Relaxed crystal structures

WCd7Zn8Sn16Sb32 (P-4), relaxed in r2SCAN+rVV10:
{"group": "P-4", "cell": {"a": 12.765, "c": 12.793}, "sites": [["W", "1a", 0, 0, 0], ["Cd", "1c", 0.5, 0.5, 0], ["Cd", "2g", 0, 0.5, 0.0025], ["Cd", "4h", 0.2506, 0.2512, 0.5004], ["Zn", "4h", 0.004, 0.7503, 0.751], ["Zn", "4h", 0.2495, 0.5012, 0.2517], ["Sn", "1b", 0, 0, 0.5], ["Sn", "1d", 0.5, 0.5, 0.5], ["Sn", "2g", 0, 0.5, 0.5035], ["Sn", "4h", 0.0006, 0.7527, 0.2496], ["Sn", "4h", 0.2472, 0.2496, 0.0025], ["Sn", "4h", 0.2514, 0.4994, 0.7513], ["Sb", "4h", 0.1068, 0.1252, 0.8788], ["Sb", "4h", 0.1183, 0.6288, 0.8714], ["Sb", "4h", 0.1201, 0.366, 0.6326], ["Sb", "4h", 0.1199, 0.8671, 0.628], ["Sb", "4h", 0.13, 0.3824, 0.1324], ["Sb", "4h", 0.1312, 0.6197, 0.3719], ["Sb", "4h", 0.3669, 0.6181, 0.1284], ["Sb", "4h", 0.368, 0.381, 0.3702]]}

WCd7Zn8Sn16Sb32 (P-4), relaxed in r2SCANh:
{"group": "P-4", "cell": {"a": 12.825, "c": 12.825}, "sites": [["W", "1a", 0, 0, 0], ["Cd", "1c", 0.5, 0.5, 0], ["Cd", "2g", 0, 0.5, 0.0024], ["Cd", "4h", 0.2509, 0.251, 0.4981], ["Zn", "4h", 0.0045, 0.2496, 0.7513], ["Zn", "4h", 0.2497, 0.4988, 0.2518], ["Sn", "1b", 0, 0, 0.5], ["Sn", "1d", 0.5, 0.5, 0.5], ["Sn", "2g", 0, 0.5, 0.5029], ["Sn", "4h", 0.0006, 0.7532, 0.2493], ["Sn", "4h", 0.2473, 0.7503, 0.002], ["Sn", "4h", 0.2516, 0.5004, 0.7511], ["Sb", "4h", 0.1075, 0.876, 0.8796], ["Sb", "4h", 0.1201, 0.1318, 0.6273], ["Sb", "4h", 0.1203, 0.3712, 0.8717], ["Sb", "4h", 0.1198, 0.6321, 0.6328], ["Sb", "4h", 0.1285, 0.38, 0.3711], ["Sb", "4h", 0.1302, 0.6193, 0.1318], ["Sb", "4h", 0.3677, 0.3804, 0.1282], ["Sb", "4h", 0.3692, 0.6195, 0.3708]]}

TaCd7Zn8Sn16Sb32 (P-4), relaxed in r2SCAN+rVV10:
{"group": "P-4", "cell": {"a": 12.787, "c": 12.812}, "sites": [["Ta", "1a", 0, 0, 0], ["Cd", "1c", 0.5, 0.5, 0], ["Cd", "2g", 0, 0.5, 0.0011], ["Cd", "4h", 0.2506, 0.2509, 0.5009], ["Zn", "4h", 0.0028, 0.7494, 0.75], ["Zn", "4h", 0.25, 0.5005, 0.2508], ["Sn", "1b", 0, 0, 0.5], ["Sn", "1d", 0.5, 0.5, 0.5], ["Sn", "2g", 0, 0.5, 0.5018], ["Sn", "4h", 0.0013, 0.2491, 0.251], ["Sn", "4h", 0.249, 0.2503, 0.0016], ["Sn", "4h", 0.2511, 0.5, 0.7505], ["Sb", "4h", 0.1127, 0.1279, 0.8734], ["Sb", "4h", 0.118, 0.6296, 0.871], ["Sb", "4h", 0.1193, 0.8665, 0.6278], ["Sb", "4h", 0.1198, 0.3671, 0.6312], ["Sb", "4h", 0.1305, 0.3826, 0.1307], ["Sb", "4h", 0.1319, 0.6192, 0.3711], ["Sb", "4h", 0.3675, 0.3811, 0.3707], ["Sb", "4h", 0.3683, 0.6176, 0.1292]]}

ZrCd7Zn8Sn16Sb32 (P-4), relaxed in r2SCAN+rVV10:
{"group": "P-4", "cell": {"a": 12.807, "c": 12.809}, "sites": [["Zr", "1a", 0, 0, 0], ["Cd", "1c", 0.5, 0.5, 0], ["Cd", "2g", 0, 0.5, 0.0006], ["Cd", "4h", 0.2502, 0.2502, 0.4996], ["Zn", "4h", 0.002, 0.2514, 0.749], ["Zn", "4h", 0.25, 0.5, 0.2511], ["Sn", "1b", 0, 0, 0.5], ["Sn", "1d", 0.5, 0.5, 0.5], ["Sn", "2g", 0, 0.5, 0.5016], ["Sn", "4h", 0.0005, 0.7492, 0.2515], ["Sn", "4h", 0.2505, 0.5002, 0.7503], ["Sn", "4h", 0.2508, 0.7482, 0.0009], ["Sb", "4h", 0.1182, 0.3702, 0.8708], ["Sb", "4h", 0.1186, 0.8673, 0.8692], ["Sb", "4h", 0.1195, 0.1327, 0.6285], ["Sb", "4h", 0.1197, 0.6326, 0.6302], ["Sb", "4h", 0.1307, 0.617, 0.1303], ["Sb", "4h", 0.1321, 0.3815, 0.3718], ["Sb", "4h", 0.368, 0.6196, 0.3709], ["Sb", "4h", 0.3695, 0.3833, 0.1298]]}

RhCd7Zn8Sn16Sb32 (P-4), relaxed in r2SCAN+rVV10:
{"group": "P-4", "cell": {"a": 12.732, "c": 12.797}, "sites": [["Rh", "1a", 0, 0, 0], ["Cd", "1c", 0.5, 0.5, 0], ["Cd", "2g", 0, 0.5, 0.0021], ["Cd", "4h", 0.2512, 0.2513, 0.5008], ["Zn", "4h", 0.0018, 0.7514, 0.7516], ["Zn", "4h", 0.249, 0.5006, 0.2498], ["Sn", "1b", 0, 0, 0.5], ["Sn", "1d", 0.5, 0.5, 0.5], ["Sn", "2g", 0, 0.5, 0.5026], ["Sn", "4h", 0.0017, 0.7542, 0.2489], ["Sn", "4h", 0.244, 0.2453, 0.9995], ["Sn", "4h", 0.2513, 0.4997, 0.7519], ["Sb", "4h", 0.1017, 0.1194, 0.879], ["Sb", "4h", 0.1176, 0.6305, 0.8718], ["Sb", "4h", 0.1203, 0.3664, 0.6323], ["Sb", "4h", 0.1199, 0.867, 0.6285], ["Sb", "4h", 0.1295, 0.38, 0.1308], ["Sb", "4h", 0.1316, 0.6195, 0.3708], ["Sb", "4h", 0.3661, 0.619, 0.1276], ["Sb", "4h", 0.3675, 0.3812, 0.3696]]}

IrCd7Zn8Sn16Sb32 (P-4), relaxed in r2SCAN+rVV10:
{"group": "P-4", "cell": {"a": 12.735, "c": 12.803}, "sites": [["Ir", "1a", 0, 0, 0], ["Cd", "1c", 0.5, 0.5, 0], ["Cd", "2g", 0, 0.5, 0.0025], ["Cd", "4h", 0.2515, 0.2515, 0.499], ["Zn", "4h", 0.0029, 0.2494, 0.7509], ["Zn", "4h", 0.2491, 0.4992, 0.2499], ["Sn", "1b", 0, 0, 0.5], ["Sn", "1d", 0.5, 0.5, 0.5], ["Sn", "2g", 0, 0.5, 0.5026], ["Sn", "4h", 0.0016, 0.2457, 0.249], ["Sn", "4h", 0.244, 0.7547, 0.9998], ["Sn", "4h", 0.2516, 0.5004, 0.7519], ["Sb", "4h", 0.1007, 0.8801, 0.8787], ["Sb", "4h", 0.1178, 0.3698, 0.872], ["Sb", "4h", 0.1201, 0.133, 0.6282], ["Sb", "4h", 0.1204, 0.6335, 0.6323], ["Sb", "4h", 0.1296, 0.62, 0.131], ["Sb", "4h", 0.1314, 0.3805, 0.3708], ["Sb", "4h", 0.3659, 0.381, 0.1275], ["Sb", "4h", 0.3675, 0.6187, 0.3695]]}

PdCd8Zn7Sn16Sb32 (P-4), relaxed in r2SCAN+rVV10:
{"group": "P-4", "cell": {"a": 12.812, "c": 12.729}, "sites": [["Pd", "1a", 0, 0, 0], ["Cd", "4h", 0.0003, 0.2495, 0.2482], ["Cd", "4h", 0.2486, 0.5, 0.7484], ["Zn", "1c", 0.5, 0.5, 0], ["Zn", "2g", 0, 0.5, 0.9995], ["Zn", "4h", 0.2489, 0.2492, 0.4996], ["Sn", "1b", 0, 0, 0.5], ["Sn", "1d", 0.5, 0.5, 0.5], ["Sn", "2g", 0, 0.5, 0.4982], ["Sn", "4h", 0.0025, 0.2483, 0.7528], ["Sn", "4h", 0.2508, 0.5, 0.2498], ["Sn", "4h", 0.2512, 0.7479, 0.0015], ["Sb", "4h", 0.115, 0.8804, 0.1144], ["Sb", "4h", 0.1187, 0.3806, 0.1198], ["Sb", "4h", 0.1194, 0.6182, 0.8791], ["Sb", "4h", 0.1305, 0.1309, 0.3776], ["Sb", "4h", 0.1312, 0.3689, 0.6195], ["Sb", "4h", 0.1311, 0.6333, 0.3782], ["Sb", "4h", 0.3673, 0.6309, 0.62], ["Sb", "4h", 0.3813, 0.3848, 0.8782]]}

AuCd8Zn7Sn16Sb32 (P-4), relaxed in r2SCAN+rVV10:
{"group": "P-4", "cell": {"a": 12.8, "c": 12.788}, "sites": [["Au", "1a", 0, 0, 0], ["Cd", "4h", 0.0007, 0.2512, 0.2506], ["Cd", "4h", 0.2489, 0.5003, 0.7498], ["Zn", "1c", 0.5, 0.5, 0], ["Zn", "2g", 0, 0.5, 0.9997], ["Zn", "4h", 0.2496, 0.25, 0.4999], ["Sn", "1b", 0, 0, 0.5], ["Sn", "1d", 0.5, 0.5, 0.5], ["Sn", "2g", 0, 0.5, 0.499], ["Sn", "4h", 0.0018, 0.2497, 0.7504], ["Sn", "4h", 0.2504, 0.7495, 0.0018], ["Sn", "4h", 0.2506, 0.5, 0.2496], ["Sb", "4h", 0.1171, 0.8786, 0.1213], ["Sb", "4h", 0.1184, 0.3805, 0.1199], ["Sb", "4h", 0.1192, 0.6187, 0.8797], ["Sb", "4h", 0.1309, 0.1316, 0.3789], ["Sb", "4h", 0.1311, 0.6322, 0.3792], ["Sb", "4h", 0.1319, 0.37, 0.6196], ["Sb", "4h", 0.3674, 0.6305, 0.6206], ["Sb", "4h", 0.3809, 0.3839, 0.879]]}

AgCd8Zn7Sn16Sb32 (P-4), relaxed in r2SCAN+rVV10:
{"group": "P-4", "cell": {"a": 12.806, "c": 12.788}, "sites": [["Ag", "1a", 0, 0, 0], ["Cd", "4h", 0.0002, 0.2504, 0.25], ["Cd", "4h", 0.2492, 0.4997, 0.7498], ["Zn", "1c", 0.5, 0.5, 0], ["Zn", "2g", 0, 0.5, 0], ["Zn", "4h", 0.2495, 0.7503, 0.4997], ["Sn", "1b", 0, 0, 0.5], ["Sn", "1d", 0.5, 0.5, 0.5], ["Sn", "2g", 0, 0.5, 0.4986], ["Sn", "4h", 0.0018, 0.7492, 0.7498], ["Sn", "4h", 0.2502, 0.5001, 0.2497], ["Sn", "4h", 0.251, 0.2512, 0.002], ["Sb", "4h", 0.1183, 0.6199, 0.1201], ["Sb", "4h", 0.1194, 0.3817, 0.8797], ["Sb", "4h", 0.1199, 0.1219, 0.122], ["Sb", "4h", 0.1308, 0.3676, 0.3792], ["Sb", "4h", 0.1308, 0.8685, 0.3785], ["Sb", "4h", 0.1321, 0.6296, 0.6191], ["Sb", "4h", 0.3675, 0.3693, 0.6205], ["Sb", "4h", 0.3815, 0.616, 0.8788]]}
